Relaxed surfaces of Ti3N2 (R-3m)

Miller indices refer to the conventional cell with roughly a = 3.0 Å, c = 21.5 Å. A slab's termination, or an adsorbate's site, needn't be the most stable one. Unless it was free, the lattice is the bulk crystal's, which may come from another functional.

A (01-15) slab (12 N and 18 Ti atoms), relaxed in r2SCAN:
30
Lattice="2.9969 0 0 1.4985 8.3684 0 0 0 26.2996" pbc="T T F"
N 2.996 4.493 7.45
Ti 1.498 5.843 7.465
N 2.997 1.509 7.647
Ti 1.498 3.014 7.712
Ti 1.498 0.171 7.876
Ti 2.996 4.623 9.614
N 1.498 3.168 9.718
N 1.498 0.165 9.909
Ti 2.997 1.671 9.856
Ti 1.499 7.067 10.039
Ti 1.498 3.253 11.786
Ti 1.498 0.314 12.032
N 2.997 1.821 11.952
N 1.499 7.184 12.133
Ti 2.997 5.755 12.284
Ti 2.996 1.909 14.016
N 1.498 0.481 14.166
N 2.997 5.844 14.347
Ti 1.498 7.35 14.267
Ti 1.499 4.411 14.513
Ti 1.498 0.598 16.261
Ti 2.997 5.993 16.444
N 1.498 7.5 16.39
N 1.499 4.497 16.582
Ti 2.998 3.042 16.686
Ti 1.499 7.493 18.423
Ti 1.499 4.65 18.587
N 2.997 6.155 18.653
Ti 1.499 1.821 18.835
N 2.997 3.171 18.85

A (01-18) slab (12 N and 18 Ti atoms), relaxed in r2SCAN:
30
Lattice="2.9969 0 0 0 9.9609 0 0 0 24.8664" pbc="T T F"
Ti 0 3.507 7.482
N 1.498 4.842 7.494
Ti 0 6.329 7.883
N 1.498 7.828 7.928
Ti 0 9.161 8.214
Ti 1.498 1.606 9.245
N 0 3.05 9.409
Ti 1.498 4.539 9.681
N 0 6.043 9.868
Ti 1.498 7.492 10.076
Ti 0 9.763 11.062
N 1.498 1.252 11.264
Ti 0 2.741 11.492
N 1.498 4.231 11.764
Ti 0 5.668 11.909
Ti 1.498 7.984 12.957
N 0 9.421 13.102
Ti 1.498 0.951 13.374
N 0 2.439 13.602
Ti 1.498 3.889 13.804
Ti 0 6.16 14.79
N 1.498 7.609 14.998
Ti 0 9.113 15.185
N 1.498 0.642 15.458
Ti 0 2.086 15.621
Ti 1.498 4.492 16.652
N 0 5.824 16.938
Ti 1.498 7.323 16.983
Ti 1.498 0.185 17.384
N 0 8.811 17.373

A (0 1 -1 11) slab (14 N and 21 Ti atoms), relaxed in r2SCAN:
35
Lattice="2.9969 0 0 1.4985 11.9114 0 0 0 25.8044" pbc="T T F"
Ti 2.997 2.993 7.491
N 1.498 4.304 7.721
Ti 2.997 5.682 8.346
N 1.498 7.15 8.638
Ti 1.498 0.784 8.927
Ti 2.997 8.421 9.117
N 2.997 2.15 9.303
Ti 1.498 3.594 9.81
N 2.997 5.065 10.253
Ti 1.498 10.607 10.523
Ti 1.498 6.47 10.693
N 1.498 0.08 10.845
Ti 2.997 1.524 11.328
N 1.498 2.96 11.82
Ti 2.997 8.54 12.025
Ti 2.997 4.356 12.193
N 1.498 9.947 12.442
Ti 2.997 11.381 12.902
N 2.997 0.904 13.362
Ti 1.498 6.495 13.611
Ti 1.498 2.312 13.78
N 2.997 7.891 13.985
Ti 1.498 9.328 14.476
N 2.997 10.772 14.96
Ti 2.997 4.381 15.112
Ti 2.997 0.245 15.282
N 1.498 5.787 15.551
Ti 2.997 7.257 15.995
N 1.498 8.701 16.501
Ti 1.498 2.43 16.687
Ti 2.997 10.068 16.877
N 2.997 3.701 17.166
Ti 1.498 5.17 17.459
N 2.997 6.548 18.083
Ti 1.498 7.858 18.314

A (0 1 -1 20) slab (22 N and 33 Ti atoms), relaxed in r2SCAN:
55
Lattice="2.9969 0 0 0 18.727 0 0 0 27.7223" pbc="T T F"
Ti 0 2.04 7.545
N 1.498 3.242 8.112
Ti 1.498 18.274 8.354
N 0 0.751 9.07
Ti 0 4.401 9.075
Ti 0 15.815 9.318
N 1.498 5.738 9.742
Ti 1.498 2.005 9.943
N 1.498 17.028 9.987
Ti 1.498 13.348 10.321
Ti 0 6.843 10.525
N 0 3.297 10.753
Ti 0 18.302 10.835
N 0 14.575 10.952
Ti 0 10.879 11.368
Ti 1.498 4.537 11.545
N 1.498 0.839 11.701
Ti 1.498 15.864 11.787
N 1.498 12.133 11.96
Ti 0 2.088 12.43
Ti 1.498 8.518 12.459
N 0 17.144 12.626
Ti 0 13.444 12.781
N 0 9.786 13.072
Ti 0 6.164 13.382
Ti 1.498 18.369 13.368
N 1.498 14.74 13.581
Ti 1.498 11.076 13.861
N 1.498 7.412 14.141
Ti 0 15.988 14.341
Ti 1.498 3.782 14.354
N 0 12.366 14.65
Ti 0 8.708 14.941
N 0 5.008 15.096
Ti 0 1.337 15.292
Ti 1.498 13.634 15.263
N 1.498 10.019 15.762
Ti 1.498 6.288 15.936
N 1.498 2.586 16.021
Ti 1.498 17.615 16.177
Ti 0 11.273 16.355
N 0 7.577 16.77
Ti 0 3.85 16.887
N 0 0.128 16.969
Ti 0 15.309 17.197
Ti 1.498 8.804 17.401
N 1.498 5.124 17.735
Ti 1.498 1.42 17.779
N 1.498 16.414 17.981
Ti 0 6.336 18.405
Ti 0 17.751 18.647
N 0 2.674 18.652
Ti 1.498 3.878 19.368
N 1.498 0.183 19.61
Ti 0 1.385 20.177

A (0 1 -1 14) slab (16 N and 24 Ti atoms), relaxed in r2SCAN:
40
Lattice="2.9969 0 0 0 14.0718 0 0 0 26.3027" pbc="T T F"
Ti 0 2.583 7.509
N 1.498 3.86 7.886
Ti 1.498 0.237 8.677
Ti 0 5.153 8.665
N 1.498 6.576 9.125
N 0 1.535 9.212
Ti 0 7.785 9.743
Ti 1.498 2.909 9.879
Ti 0 12.004 10.019
N 0 4.315 10.486
N 1.498 13.318 10.484
Ti 0 0.642 11.126
Ti 1.498 5.658 11.088
Ti 1.498 9.755 11.404
N 1.498 2.027 11.789
N 0 11.11 11.83
Ti 0 3.369 12.323
Ti 1.498 12.498 12.469
Ti 0 7.55 12.652
N 0 13.874 13.074
N 1.498 8.905 13.229
Ti 1.498 1.156 13.651
Ti 0 10.28 13.834
Ti 1.498 5.337 13.98
N 0 6.679 14.514
N 1.498 11.668 14.472
Ti 0 13.024 14.899
Ti 0 3.049 15.215
Ti 1.498 8.064 15.176
N 1.498 4.392 15.817
N 0 9.461 15.819
Ti 1.498 10.775 16.284
Ti 0 5.798 16.424
Ti 1.498 0.922 16.56
N 1.498 7.172 17.091
N 0 2.13 17.178
Ti 1.498 3.553 17.638
Ti 0 8.47 17.626
N 0 4.847 18.417
Ti 1.498 6.124 18.793

A (01-12) slab (12 N and 18 Ti atoms), relaxed in r2SCAN:
30
Lattice="2.9969 0 0 0 7.3696 0 0 0 29.5555" pbc="T T F"
Ti 0 1.34 7.544
N 1.498 0.119 7.86
Ti 0 6.205 8.605
N 1.498 4.804 9.011
Ti 0 3.529 9.525
Ti 1.498 0.947 9.902
N 0 6.96 10.479
Ti 1.498 5.571 11.036
N 0 4.152 11.517
Ti 1.498 2.825 12.093
Ti 0 0.304 12.409
N 1.498 6.348 12.989
Ti 0 4.934 13.518
N 1.498 3.528 14.058
Ti 0 2.207 14.625
Ti 1.498 7.048 14.931
N 0 5.727 15.497
Ti 1.498 4.321 16.038
N 0 2.907 16.566
Ti 1.498 1.581 17.146
Ti 0 6.43 17.463
N 1.498 5.103 18.038
Ti 0 3.684 18.52
N 1.498 2.295 19.077
Ti 0 0.939 19.654
Ti 1.498 5.726 20.031
N 0 4.451 20.545
Ti 1.498 3.05 20.95
N 0 1.767 21.696
Ti 1.498 0.545 22.012

A (0 1 -1 23) slab (24 N and 36 Ti atoms), relaxed in r2SCAN:
60
Lattice="2.9969 0 0 1.4985 21.1483 0 0 0 27.6973" pbc="T T F"
Ti 2.997 1.849 7.556
N 1.498 3.021 8.182
Ti 2.997 20.468 8.237
N 2.997 0.486 9.014
Ti 1.498 17.967 9.076
Ti 2.997 4.131 9.204
N 2.997 19.142 9.807
Ti 1.498 1.694 9.949
N 1.498 5.432 9.938
Ti 2.997 15.457 9.966
N 1.498 16.65 10.652
Ti 1.498 20.372 10.717
N 2.997 2.941 10.824
Ti 2.997 6.493 10.778
Ti 1.498 12.959 10.898
N 2.997 14.162 11.542
Ti 2.997 17.894 11.546
N 1.498 0.44 11.646
Ti 1.498 4.136 11.676
Ti 2.997 10.473 11.826
Ti 2.997 1.648 12.437
Ti 1.498 15.426 12.427
N 1.498 19.125 12.45
N 1.498 11.696 12.493
Ti 1.498 8.068 12.799
N 2.997 16.677 13.283
Ti 2.997 20.309 13.252
Ti 2.997 12.964 13.364
N 2.997 9.31 13.472
Ti 2.997 5.666 13.593
Ti 1.498 17.878 14.104
N 1.498 14.234 14.225
Ti 1.498 10.58 14.333
Ti 1.498 3.235 14.445
N 1.498 6.868 14.414
Ti 2.997 15.476 14.898
N 2.997 4.419 15.248
N 2.997 11.848 15.204
Ti 2.997 0.748 15.26
Ti 2.997 8.118 15.271
Ti 1.498 13.071 15.872
Ti 2.997 19.408 16.022
N 1.498 1.956 16.051
Ti 1.498 5.65 16.151
N 1.498 9.382 16.155
Ti 2.997 10.585 16.799
Ti 1.498 17.051 16.919
N 1.498 20.603 16.873
Ti 2.997 3.172 16.98
N 2.997 6.894 17.046
Ti 1.498 0.702 17.748
Ti 1.498 8.087 17.732
N 2.997 18.112 17.76
N 1.498 4.402 17.89
Ti 1.498 19.413 18.493
Ti 2.997 5.578 18.621
N 2.997 1.91 18.683
Ti 1.498 3.076 19.46
N 2.997 20.523 19.516
Ti 2.997 0.547 20.142

A (0 1 -1 17) slab (20 N and 30 Ti atoms), relaxed in r2SCAN:
50
Lattice="2.9969 0 0 1.4985 16.3592 0 0 0 27.712" pbc="T T F"
Ti 2.997 2.269 7.532
N 1.498 3.506 8.017
Ti 2.997 16.196 8.504
Ti 2.997 4.727 8.9
N 2.997 1.086 9.141
N 1.498 6.107 9.472
Ti 1.498 13.806 9.619
Ti 1.498 2.394 9.927
Ti 2.997 7.26 10.18
N 2.997 15.06 10.214
N 2.997 3.738 10.649
Ti 2.997 11.394 10.781
Ti 2.997 0.03 10.979
N 1.498 12.679 11.334
Ti 1.498 5.031 11.354
N 1.498 1.352 11.757
Ti 1.498 9.061 11.995
Ti 2.997 14.022 12.081
Ti 2.997 2.648 12.404
N 2.997 10.376 12.523
N 1.498 15.358 12.841
Ti 2.997 6.773 13.075
Ti 1.498 11.713 13.256
Ti 1.498 0.276 13.502
N 1.498 8.069 13.752
N 2.997 13.035 13.96
Ti 1.498 4.469 14.21
Ti 2.997 9.391 14.456
Ti 1.498 14.33 14.637
N 2.997 5.745 14.871
N 1.498 10.727 15.189
Ti 2.997 2.096 15.308
Ti 1.498 7.081 15.631
Ti 2.997 12.042 15.717
N 1.498 3.393 15.955
N 2.997 8.425 16.378
Ti 2.997 16.072 16.358
Ti 2.997 4.714 16.733
Ti 1.498 9.71 16.931
N 2.997 1.006 17.063
N 1.498 6.044 17.498
Ti 1.498 13.844 17.532
Ti 1.498 2.35 17.785
Ti 2.997 7.298 18.093
N 2.997 14.997 18.24
N 2.997 3.658 18.571
Ti 2.997 0.017 18.812
Ti 1.498 4.907 19.208
N 1.498 1.238 19.695
Ti 2.997 2.475 20.18

A (0001) slab (4 N and 6 Ti atoms), relaxed in r2SCAN:
10
Lattice="2.9969 0 0 -1.4985 2.5954 0 0 0 26.6452" pbc="T T F"
Ti 0 0 7.402
N 1.498 0.865 8.486
Ti 0 1.73 9.733
N 0 0 10.987
Ti 1.498 0.865 12.131
Ti 0 1.73 14.515
N 0 0 15.658
Ti 1.498 0.865 16.912
N 0 1.73 18.159
Ti 0 0 19.244
